Relaxed surfaces of WPd12 (Im-3)

Miller indices refer to the conventional cell with roughly a = 7.5 Å. A slab's termination, or an adsorbate's site, needn't be the most stable one. Unless it was free, the lattice is the bulk crystal's, which may come from another functional.

A (110) slab (24 Pd and 2 W atoms), relaxed in RPBE with the first 17 atoms held:
26
Lattice="6.5106 0 0 -2.1702 6.1383 0 0 0 24.3964" pbc="T T F"
Pd 0.112 2.851 6.175
Pd 1.69 5.082 6.175
Pd 1.653 0.657 6.738
Pd 4.272 4.361 6.738
Pd 4.233 1.61 7.046
W 2.158 3.078 7.802
Pd 0.017 4.592 8.384
Pd 0.028 1.744 8.723
Pd 2.705 5.531 8.723
Pd 2.702 1.003 9.374
Pd 4.295 3.256 9.374
Pd 1.638 3.445 10.35
Pd -1.638 5.762 10.46
Pd -0.532 2.066 11.436
Pd 2.215 5.951 11.436
Pd 2.125 1.316 12.088
Pd 3.808 3.696 12.088
Pd -0.02 4.618 12.403
W 6.508 0.002 13.071
Pd 4.396 1.495 13.704
Pd 0.537 2.456 14.084
Pd 2.204 4.814 14.084
Pd 2.118 0.182 14.672
Pd 4.875 4.081 14.672
Pd 6.023 0.345 15.604
Pd 2.783 2.636 15.615

A (110) slab with O added as an adsorbate (1 O, 24 Pd and 2 W atoms), relaxed in RPBE with the first 15 atoms held:
27
Lattice="6.5106 0 0 -2.1702 6.1383 0 0 0 24.3964" pbc="T T F"
Pd 6.017 0.349 6.299
Pd 2.773 2.643 6.281
Pd 2.112 0.189 7.217
Pd 4.866 4.084 7.217
Pd 0.531 2.462 7.818
Pd 2.196 4.817 7.818
Pd 4.392 1.498 8.193
W 0 0 8.833
Pd -0.045 4.636 9.485
Pd 2.125 1.316 9.809
Pd 3.808 3.696 9.809
Pd -0.532 2.066 10.46
Pd 2.215 5.951 10.46
Pd -1.638 5.762 11.436
Pd 1.638 3.445 11.547
Pd 2.687 1.024 12.513
Pd 4.271 3.264 12.513
Pd 0.053 1.764 13.16
Pd 2.695 5.5 13.16
Pd 0.052 4.567 13.471
W 2.19 3.055 14.336
Pd 4.295 1.567 14.776
Pd 1.634 0.557 15.08
Pd 4.36 4.412 15.08
Pd -0.038 2.795 15.764
Pd 1.693 5.242 15.764
O 2.096 3.121 16.21

A (110) slab with CO added as an adsorbate (1 C, 1 O, 24 Pd and 2 W atoms), relaxed in RPBE with the first 15 atoms held:
28
Lattice="6.5106 0 0 -2.1702 6.1383 0 0 0 24.3964" pbc="T T F"
Pd 6.017 0.349 6.299
Pd 2.773 2.643 6.281
Pd 2.112 0.189 7.217
Pd 4.866 4.084 7.217
Pd 0.531 2.462 7.818
Pd 2.196 4.817 7.818
Pd 4.392 1.498 8.193
W 0 0 8.833
Pd -0.045 4.636 9.485
Pd 2.125 1.316 9.809
Pd 3.808 3.696 9.809
Pd -0.532 2.066 10.46
Pd 2.215 5.951 10.46
Pd -1.638 5.762 11.436
Pd 1.638 3.445 11.547
Pd 2.689 1.002 12.52
Pd 4.294 3.286 12.551
Pd 0.028 1.744 13.186
Pd 2.692 5.524 13.181
Pd 0.041 4.594 13.546
W 2.139 3.047 14.058
Pd 4.241 1.652 14.835
Pd 1.711 0.665 15.177
Pd 4.327 4.426 15.256
Pd 0.14 2.854 15.738
Pd 1.74 5.111 15.802
C 3.383 4.897 16.948
O 3.618 5.003 18.094

A (110) slab with CO added as an adsorbate (1 C, 1 O, 24 Pd and 2 W atoms), relaxed in RPBE with the first 17 atoms held:
28
Lattice="6.5106 0 0 -2.1702 6.1383 0 0 0 24.3964" pbc="T T F"
Pd 0.112 2.851 6.175
Pd 1.69 5.082 6.175
Pd 1.653 0.657 6.738
Pd 4.272 4.361 6.738
Pd 4.233 1.61 7.046
W 2.158 3.078 7.802
Pd 0.017 4.592 8.384
Pd 0.028 1.744 8.723
Pd 2.705 5.531 8.723
Pd 2.702 1.003 9.374
Pd 4.295 3.256 9.374
Pd 1.638 3.445 10.35
Pd -1.638 5.762 10.46
Pd -0.532 2.066 11.436
Pd 2.215 5.951 11.436
Pd 2.125 1.316 12.088
Pd 3.808 3.696 12.088
Pd -0.023 4.658 12.413
W 6.503 0.001 13.051
Pd 4.399 1.487 13.734
Pd 0.515 2.505 13.995
Pd 2.264 4.842 14.122
Pd 2.176 0.086 14.71
Pd 4.806 4.052 14.692
Pd 6.178 0.487 15.67
Pd 2.577 2.564 15.711
C 1.602 0.945 16.545
O 1.692 0.673 17.703

A (110) slab with CO added as an adsorbate (1 C, 1 O, 24 Pd and 2 W atoms), relaxed in RPBE with the first 15 atoms held:
28
Lattice="6.5106 0 0 -2.1702 6.1383 0 0 0 24.3964" pbc="T T F"
Pd 6.017 0.349 6.299
Pd 2.773 2.643 6.281
Pd 2.112 0.189 7.217
Pd 4.866 4.084 7.217
Pd 0.531 2.462 7.818
Pd 2.196 4.817 7.818
Pd 4.392 1.498 8.193
W 0 0 8.833
Pd -0.045 4.636 9.485
Pd 2.125 1.316 9.809
Pd 3.808 3.696 9.809
Pd -0.532 2.066 10.46
Pd 2.215 5.951 10.46
Pd -1.638 5.762 11.436
Pd 1.638 3.445 11.547
Pd 2.697 0.998 12.512
Pd 4.302 3.267 12.512
Pd 0.036 1.751 13.209
Pd 2.705 5.527 13.207
Pd 0.042 4.578 13.513
W 2.191 3.059 14.056
Pd 4.269 1.592 14.847
Pd 1.678 0.667 15.142
Pd 4.276 4.343 15.139
Pd 0.115 2.867 15.821
Pd 1.683 5.083 15.821
C 0.835 4.02 17.309
O 0.787 4.056 18.48

A (110) slab (24 Pd and 2 W atoms), relaxed in r2SCAN with the first 10 atoms held:
26
Lattice="6.3962 0 0 -2.1321 6.0304 0 0 0 24.2265" pbc="T T F"
Pd 2.659 0.983 10.578
Pd 4.224 3.196 10.578
Pd 1.605 3.388 11.536
Pd -1.605 5.658 11.634
Pd -0.527 2.033 12.592
Pd 2.172 5.85 12.592
Pd 2.092 1.299 13.238
Pd 3.737 3.625 13.238
Pd -0.04 4.551 13.551
W 0 0 14.196
Pd 0.094 2.805 7.442
Pd 1.65 5.007 7.442
Pd 1.607 0.634 7.989
Pd 4.202 4.304 7.989
Pd 4.158 1.582 8.28
W 2.119 3.024 9.021
Pd 0.011 4.515 9.615
Pd 0.02 1.707 9.938
Pd 2.662 5.442 9.938
Pd 4.311 1.474 14.824
Pd 0.519 2.427 15.197
Pd 2.149 4.732 15.197
Pd 2.08 0.181 15.792
Pd 4.786 4.009 15.792
Pd 5.907 0.346 16.682
Pd 2.725 2.596 16.677

A (110) slab (48 Pd and 4 W atoms), relaxed in r2SCAN with the first 22 atoms held:
52
Lattice="6.3962 0 0 -2.1321 12.0607 0 0 0 25.1849" pbc="T T F"
Pd -0.04 4.495 10.676
Pd 2.092 10.525 10.676
Pd -0.04 1.716 10.989
Pd 3.737 5.421 10.989
Pd 2.092 7.747 10.989
Pd -0.527 11.451 10.989
Pd 3.737 0.983 11.634
Pd 2.172 3.196 11.634
Pd -0.527 7.013 11.634
Pd 4.304 9.226 11.634
Pd 4.791 3.388 12.592
Pd 0.527 9.418 12.592
Pd 1.605 5.658 12.69
Pd 3.737 11.688 12.69
Pd 0.527 2.033 13.649
Pd 4.224 5.85 13.649
Pd 2.659 8.063 13.649
Pd -0.04 11.88 13.649
Pd 4.304 1.299 14.294
Pd 2.659 3.625 14.294
Pd 0.04 7.329 14.294
Pd -1.605 9.655 14.294
Pd 0.592 0.415 7.569
Pd 3.773 2.659 7.551
Pd -0.492 8.705 7.551
Pd -0.046 2.847 8.436
Pd 0.528 11.061 8.44
Pd 4.76 5.047 8.453
Pd 2.074 8.821 8.455
Pd 4.788 0.586 9.042
Pd 2.155 4.351 9.031
Pd 0.527 6.615 9.027
Pd 4.275 10.326 9.032
Pd 2.177 1.54 9.405
Pd 4.288 7.553 9.376
W 4.252 3.022 10.022
W 0.002 9.03 10.029
Pd 0.001 4.531 14.609
Pd 2.154 10.562 14.61
W 2.124 6.025 15.217
W 4.261 12.058 15.249
Pd 2.103 1.485 15.91
Pd 4.169 7.47 15.937
Pd 4.196 4.75 16.248
Pd 1.622 8.407 16.242
Pd -0.021 10.733 16.249
Pd 5.843 2.425 16.255
Pd 4.309 0.194 16.816
Pd 1.633 4.04 16.783
Pd 0.089 6.242 16.789
Pd 3.767 10.021 16.816
Pd 0.48 0.332 17.719

A (310) slab (60 Pd and 5 W atoms), relaxed in r2SCAN:
65
Lattice="7.3856 0 0 -3.6928 11.6777 0 0 0 25.2192" pbc="T T F"
Pd 0 0.174 7.422
Pd -1.545 8.103 7.511
Pd 1.545 8.103 7.511
Pd 3.693 4.019 7.685
Pd 2.362 1.608 7.866
Pd 5.023 1.608 7.866
Pd -1.363 5.336 8.105
Pd 1.363 5.336 8.105
W 3.693 9.361 8.147
Pd 0 2.93 8.217
Pd -1.414 10.665 8.276
Pd 1.414 10.665 8.276
Pd 3.693 6.76 8.438
Pd 0 7.239 9.643
Pd 2.255 3.394 9.865
Pd 5.13 3.394 9.865
Pd 3.693 11.084 9.982
Pd -2.319 8.627 10.116
Pd 2.319 8.627 10.116
W 0 4.694 10.255
Pd 2.339 0.721 10.464
Pd 5.047 0.721 10.464
Pd 0 9.967 10.581
Pd 2.27 5.957 10.689
Pd 5.115 5.957 10.689
Pd 0 2.102 10.824
Pd 3.693 2.589 12.063
Pd -2.27 10.389 12.205
Pd 2.27 10.389 12.205
Pd 0 6.389 12.272
Pd 1.355 3.963 12.429
Pd 6.031 3.963 12.429
W 3.693 0 12.61
Pd -2.338 7.714 12.79
Pd 2.338 7.714 12.79
Pd 3.693 5.288 12.947
Pd 1.423 1.289 13.014
Pd 5.963 1.289 13.014
Pd 0 9.089 13.157
Pd 3.693 9.575 14.395
Pd -1.423 5.721 14.53
Pd 1.423 5.721 14.53
Pd 3.693 1.711 14.638
Pd -1.354 10.956 14.756
Pd 1.354 10.956 14.756
W 3.693 6.984 14.964
Pd 1.374 3.051 15.104
Pd 6.012 3.051 15.104
Pd 0 0.594 15.238
Pd -1.438 8.284 15.355
Pd 1.438 8.284 15.355
Pd 3.693 4.439 15.577
Pd 0 4.918 16.781
Pd 2.279 1.013 16.943
Pd 5.107 1.013 16.943
Pd 3.693 8.747 17.003
W 0 2.316 17.072
Pd 2.33 6.342 17.114
Pd 5.056 6.342 17.114
Pd -1.33 10.07 17.354
Pd 1.33 10.07 17.354
Pd 0 7.659 17.534
Pd 2.148 3.574 17.709
Pd 5.237 3.574 17.709
Pd 3.693 11.504 17.797

A (100) slab (36 Pd and 3 W atoms), relaxed in r2SCAN with the first 13 atoms held:
39
Lattice="7.3856 0 0 0 7.3856 0 0 0 24.4631" pbc="T T F"
Pd 2.337 1.425 11.063
Pd 5.048 1.425 11.063
W 3.693 3.693 11.063
Pd 2.337 5.961 11.063
Pd 5.048 5.961 11.063
Pd 1.425 3.693 12.418
Pd 5.961 3.693 12.418
Pd 0 1.355 12.487
Pd 0 6.03 12.487
Pd 3.693 2.337 13.331
Pd 3.693 5.048 13.331
Pd 2.268 0 13.4
Pd 5.117 0 13.4
Pd 1.342 2.153 7.334
Pd 6.043 2.153 7.334
Pd 1.342 5.232 7.334
Pd 6.043 5.232 7.334
W 0 0 7.616
Pd 2.29 0 8.683
Pd 5.096 0 8.683
Pd 3.693 2.342 8.753
Pd 3.693 5.044 8.753
Pd 0 1.383 9.683
Pd 1.455 3.693 9.67
Pd 5.93 3.693 9.67
Pd 0 6.003 9.683
Pd 1.371 2.246 14.746
Pd 6.015 2.246 14.746
Pd 1.371 5.139 14.746
Pd 6.015 5.139 14.746
W 0 0 14.754
Pd 2.298 0 16.177
Pd 5.088 0 16.177
Pd 3.693 2.356 16.165
Pd 3.693 5.03 16.165
Pd 0 1.358 16.956
Pd 1.395 3.693 16.98
Pd 5.991 3.693 16.98
Pd 0 6.028 16.956

A (111) slab (60 Pd and 5 W atoms), relaxed in r2SCAN:
65
Lattice="10.4449 0 0 5.2224 9.0455 0 0 0 24.3223" pbc="T T F"
Pd 11.342 3.771 7.437
Pd 8.04 6.383 7.437
Pd 11.953 7.937 7.437
Pd 9.836 1.466 7.9
Pd 5.931 1.573 7.887
Pd 3.619 3.122 7.887
Pd 6.117 4.35 7.887
Pd 14.702 7.785 7.9
Pd 6.796 8.84 7.9
W 10.445 6.03 8.155
Pd 8.78 3.972 8.311
Pd 13.06 5.618 8.311
Pd 9.494 8.501 8.311
Pd 7.875 0.409 9.468
Pd 1.64 2.021 9.468
Pd 6.153 6.615 9.468
W 0 0 9.969
Pd 4.295 1.688 10.072
Pd 6.835 2.875 10.072
Pd 4.537 4.482 10.072
Pd 11.13 4.543 10.051
Pd 8.815 6.181 10.051
Pd 11.39 7.367 10.051
Pd 9.492 2.423 10.508
Pd 14.046 7.009 10.508
Pd 7.797 8.66 10.508
Pd 6.209 0.615 11.657
Pd 2.651 3.361 11.657
Pd 6.808 5.069 11.657
Pd 8.843 0.18 12.078
Pd 0.957 1.297 12.078
Pd 5.868 7.569 12.078
W 5.222 3.015 12.161
Pd 9.488 4.733 12.245
Pd 12.047 5.851 12.245
Pd 9.8 7.507 12.245
Pd 3.637 0.961 12.665
Pd 7.794 2.669 12.665
Pd 4.236 5.415 12.665
Pd 11.398 3.608 13.815
Pd 7.87 6.416 13.815
Pd 12.066 8.067 13.815
Pd 5.908 1.548 14.25
Pd 9.76 1.487 14.271
Pd 3.61 3.155 14.25
Pd 6.15 4.342 14.25
Pd 14.722 7.709 14.271
Pd 6.852 8.895 14.271
W 10.445 6.03 14.353
Pd 8.805 4.009 14.855
Pd 13.015 5.621 14.855
Pd 9.514 8.461 14.855
Pd 7.83 0.412 16.012
Pd 1.664 2.059 16.012
Pd 6.173 6.575 16.012
W 0 0 16.168
Pd 4.328 1.68 16.435
Pd 6.825 2.908 16.435
Pd 4.514 4.457 16.435
Pd 11.054 4.565 16.422
Pd 8.871 6.236 16.422
Pd 11.41 7.291 16.422
Pd 9.548 2.259 16.885
Pd 14.159 7.139 16.885
Pd 7.628 8.693 16.885

A (211) slab (48 Pd and 4 W atoms), relaxed in r2SCAN:
52
Lattice="6.3962 0 0 0 10.4449 0 0 0 26.7442" pbc="T T F"
Pd 6.219 0.515 7.434
Pd 2.294 9.528 7.646
Pd 1.65 6.859 7.996
Pd 2.746 4.359 8.35
Pd 2.206 1.654 8.544
Pd 4.741 2.521 8.48
W 4.256 0.024 8.968
Pd 6.309 8.803 9.01
Pd 3.798 7.872 9.159
Pd 5.894 6.136 9.428
Pd 0.557 3.645 9.752
Pd 0.008 0.99 10.12
Pd 2.146 9.778 10.332
Pd 2.109 5.89 10.436
Pd 4.331 4.268 10.565
Pd 3.709 1.607 10.887
Pd 4.791 9.505 11.257
Pd 0.528 7.782 11.496
Pd 4.324 6.841 11.678
W 0 5.223 11.847
Pd 2.096 3.62 12.05
Pd 5.884 2.66 12.209
Pd 1.6 0.957 12.484
Pd 2.648 8.854 12.847
Pd 2.11 6.185 13.183
Pd 4.311 4.566 13.334
Pd 4.218 0.656 13.411
Pd 0.022 9.482 13.561
Pd 5.88 6.814 13.897
Pd 0.532 4.265 14.26
Pd 2.644 2.562 14.535
Pd 0.036 1.602 14.695
W 2.132 -0.001 14.897
Pd 4.205 8.826 15.066
Pd 1.604 7.886 15.248
Pd 3.737 6.162 15.487
Pd 4.819 3.616 15.858
Pd 4.198 0.955 16.179
Pd 0.023 9.777 16.308
Pd 6.382 5.889 16.412
Pd 2.124 4.232 16.625
Pd 1.575 1.577 16.992
Pd 2.634 9.531 17.316
Pd 4.73 7.795 17.585
Pd 2.219 6.864 17.734
W 4.272 5.198 17.776
Pd 6.322 3.569 18.2
Pd 3.787 2.701 18.264
Pd 5.782 0.864 18.394
Pd 0.482 8.809 18.749
Pd 6.234 6.139 19.099
Pd 2.309 4.707 19.31

A (321) slab (72 Pd and 6 W atoms), relaxed in r2SCAN with the first 30 atoms held:
78
Lattice="6.3962 0 0 -2.1321 15.9548 0 0 0 26.3912" pbc="T T F"
Pd 4.304 2.505 11
Pd 2.092 4.115 11.126
Pd 2.659 6.787 11.318
Pd 1.605 9.373 11.436
Pd -0.527 11.089 11.525
Pd 2.092 12.066 11.517
W 0 13.676 11.643
Pd 2.659 0.307 11.761
Pd 4.304 15.285 11.769
Pd 0.527 2.023 11.85
Pd -0.527 4.61 11.968
Pd 0.04 7.282 12.161
Pd 4.224 8.891 12.286
Pd 4.304 12.762 12.974
Pd 2.092 14.371 13.099
Pd 4.791 1.088 13.292
Pd 3.737 3.675 13.41
Pd 1.605 5.391 13.499
Pd 4.224 6.368 13.491
W 2.132 7.977 13.617
Pd 0.04 9.587 13.743
Pd 2.659 10.564 13.735
Pd 0.527 12.28 13.824
Pd -0.527 14.866 13.942
Pd 2.172 1.584 14.134
Pd -0.04 3.193 14.26
Pd 0.04 7.064 14.948
Pd 4.224 8.673 15.073
Pd 4.791 11.345 15.266
Pd 3.737 13.932 15.384
Pd 0.486 2.293 7.427
Pd -0.509 4.843 7.52
Pd -0.155 7.651 7.542
Pd 3.727 6.613 7.559
Pd 2.2 10.629 7.748
Pd 4.751 11.533 7.764
W 4.211 9.085 8.004
Pd 2.744 13.399 8.029
Pd 3.778 0.012 8.112
Pd 4.314 2.683 8.212
Pd 2.118 4.33 8.282
Pd 2.096 8.186 8.999
Pd -0.041 9.856 9.138
Pd 0.552 12.512 9.263
Pd -0.494 15.042 9.431
Pd 5.9 0.792 9.52
Pd 2.104 1.786 9.531
W 0.007 3.411 9.656
Pd 4.29 5.007 9.773
Pd 0.553 5.991 9.771
Pd 4.819 7.674 9.935
Pd 3.681 10.367 10.052
Pd 4.349 12.99 10.173
Pd 2.096 14.585 10.347
Pd -0.031 0.686 15.494
Pd 1.589 15.667 15.486
W 4.254 2.288 15.606
Pd 2.151 3.894 15.737
Pd 4.825 4.876 15.689
Pd 2.623 6.573 15.767
Pd 1.597 9.201 15.901
Pd 2.156 11.818 16.117
Pd 0 13.452 16.234
Pd 2.158 1.401 16.985
Pd -0.042 3.018 17.066
Pd 0.531 5.672 17.284
Pd -0.506 8.234 17.339
W 4.274 12.539 17.446
Pd 3.822 9.925 17.5
Pd -0.044 10.864 17.529
Pd 2.224 14.154 17.728
Pd -1.621 15.113 17.71
Pd 4.757 0.922 17.752
Pd 3.793 3.527 17.844
Pd 4.258 6.295 17.872
Pd 2.1 7.836 18.107
Pd 2.316 11.703 18.838
Pd -0.171 13.154 18.922

A (100) slab (72 Pd and 6 W atoms), relaxed in r2SCAN:
78
Lattice="7.3856 0 0 0 14.7713 0 0 0 25.8185" pbc="T T F"
Pd 2.138 1.353 7.38
Pd 5.248 1.353 7.38
Pd 2.139 13.422 7.384
Pd 5.247 13.422 7.384
W 0 0.003 7.697
Pd 0 2.331 8.712
Pd 0 12.442 8.707
Pd 2.332 3.781 8.8
Pd 5.054 3.781 8.8
Pd 0 5.14 8.8
Pd 0 9.634 8.8
Pd 2.332 10.994 8.797
Pd 5.053 10.994 8.797
Pd 3.693 5.995 9.65
Pd 3.693 8.772 9.649
Pd 1.394 0.003 9.736
Pd 5.992 0.003 9.736
Pd 3.693 1.492 9.652
Pd 1.338 7.383 9.651
Pd 6.047 7.383 9.651
Pd 3.693 13.295 9.659
W 3.693 11.074 11.041
Pd 1.42 2.37 11.079
Pd 5.966 2.37 11.079
W 3.693 3.699 11.058
Pd 1.433 5.073 11.068
Pd 5.952 5.073 11.068
Pd 1.436 9.693 11.065
Pd 5.949 9.693 11.065
Pd 1.423 12.408 11.072
Pd 5.962 12.408 11.072
Pd 3.693 1.427 12.397
Pd 3.693 5.971 12.399
Pd 3.693 8.799 12.395
Pd 3.693 13.342 12.402
Pd 1.358 0.005 12.502
Pd 6.028 0.005 12.502
Pd 1.352 7.381 12.489
Pd 6.033 7.381 12.489
Pd 2.34 3.697 13.33
Pd 5.045 3.697 13.33
Pd 2.335 11.074 13.316
Pd 5.051 11.074 13.316
Pd 0 2.279 13.423
Pd 0 5.108 13.419
Pd 0 9.652 13.422
Pd 0 12.508 13.416
Pd 2.273 8.708 14.74
Pd 5.113 8.708 14.74
Pd 2.27 13.441 14.747
Pd 5.116 13.441 14.747
W 0 0.005 14.777
Pd 2.256 1.386 14.754
Pd 5.129 1.386 14.754
Pd 2.259 6.005 14.75
Pd 5.126 6.005 14.75
W 0 7.379 14.761
Pd 2.299 11.075 16.083
Pd 5.087 11.075 16.083
Pd 0 2.307 16.17
Pd 2.354 3.696 16.168
Pd 5.031 3.696 16.168
Pd 0 5.084 16.169
Pd 0 9.587 16.166
Pd 0 12.555 16.159
Pd 1.36 0.084 17.021
Pd 6.025 0.084 17.021
Pd 3.693 1.445 17.018
Pd 3.693 5.939 17.018
Pd 1.361 7.297 17.019
Pd 6.024 7.297 17.019
Pd 3.693 8.748 17.107
Pd 3.693 13.408 17.111
W 3.693 11.076 18.121
Pd 1.555 9.725 18.439
Pd 5.831 9.725 18.439
Pd 1.554 12.427 18.435
Pd 5.831 12.427 18.435
